Relaxed structures from a DFT study of gaseous GeCl2(NMe2)2; name: dichlorobis(dimethylamino)germane

They can include metastable forms and fragments. An ion may have rearranged or come apart. Learned potentials proposed many of the starting structures.

The neutral form of GeCl2(NMe2)2 (4 C, 2 Cl, 1 Ge, 12 H and 2 N atoms, singlet), relaxed in ωB97X-D3(BJ):
21
pbc="F F F"
Ge -0.237 0.907 -0.142
Cl -2.213 1.751 -0.113
Cl 1.091 2.543 -0.559
C 0.582 1.086 2.544
N 0.244 0.196 1.444
C -0.522 -0.972 1.862
H -0.315 1.476 3.064
H 1.193 0.541 3.284
H 1.172 1.939 2.182
H -0.757 -1.605 0.993
H -1.473 -0.699 2.359
H 0.073 -1.572 2.572
C -0.848 -0.119 -2.693
N -0.197 -0.369 -1.416
C 1.071 -1.079 -1.544
H -0.223 0.489 -3.375
H -1.059 -1.08 -3.192
H -1.804 0.4 -2.541
H 0.898 -2.068 -2.001
H 1.799 -0.533 -2.175
H 1.523 -1.234 -0.554

The cation of GeCl2(NMe2)2 (4 C, 2 Cl, 1 Ge, 12 H and 2 N atoms, charge +1, doublet), relaxed in ωB97X-D3(BJ):
21
pbc="F F F"
Ge 0.077 0.983 -0.61
Cl -1.404 2.463 -0.453
Cl 1.941 1.719 -1.233
C 0.752 1.824 2.154
N 0.463 0.702 1.3
C 0.476 -0.616 1.874
H -0.173 2.079 2.708
H 1.528 1.559 2.89
H 1.054 2.697 1.56
H 0.027 -1.339 1.182
H -0.044 -0.609 2.846
H 1.53 -0.899 2.067
C 0.489 -1.365 -2.121
N -0.422 -0.559 -1.306
C -1.839 -0.901 -1.439
H 0.42 -2.423 -1.821
H 0.236 -1.287 -3.192
H 1.53 -1.038 -1.989
H -2.176 -0.799 -2.485
H -2.003 -1.943 -1.119
H -2.463 -0.248 -0.813

The anion of GeCl2(NMe2)2 (4 C, 2 Cl, 1 Ge, 12 H and 2 N atoms, charge -1, doublet), relaxed in ωB97X-D3(BJ):
21
pbc="F F F"
Ge 0.008 1.103 -0.363
Cl 0.577 0.918 -2.714
Cl -0.556 2.379 1.622
C 2.522 0.812 0.914
N 1.374 0.094 0.408
C 1.737 -1.131 -0.272
H 3.06 0.198 1.664
H 3.256 1.077 0.12
H 2.198 1.739 1.41
H 0.836 -1.615 -0.677
H 2.437 -0.968 -1.118
H 2.221 -1.831 0.44
C -2.503 0.122 -1.24
N -1.372 -0.151 -0.381
C -1.763 -0.706 0.897
H -3.047 -0.816 -1.468
H -2.156 0.548 -2.193
H -3.236 0.826 -0.786
H -2.464 -0.055 1.458
H -0.874 -0.856 1.528
H -2.256 -1.689 0.749
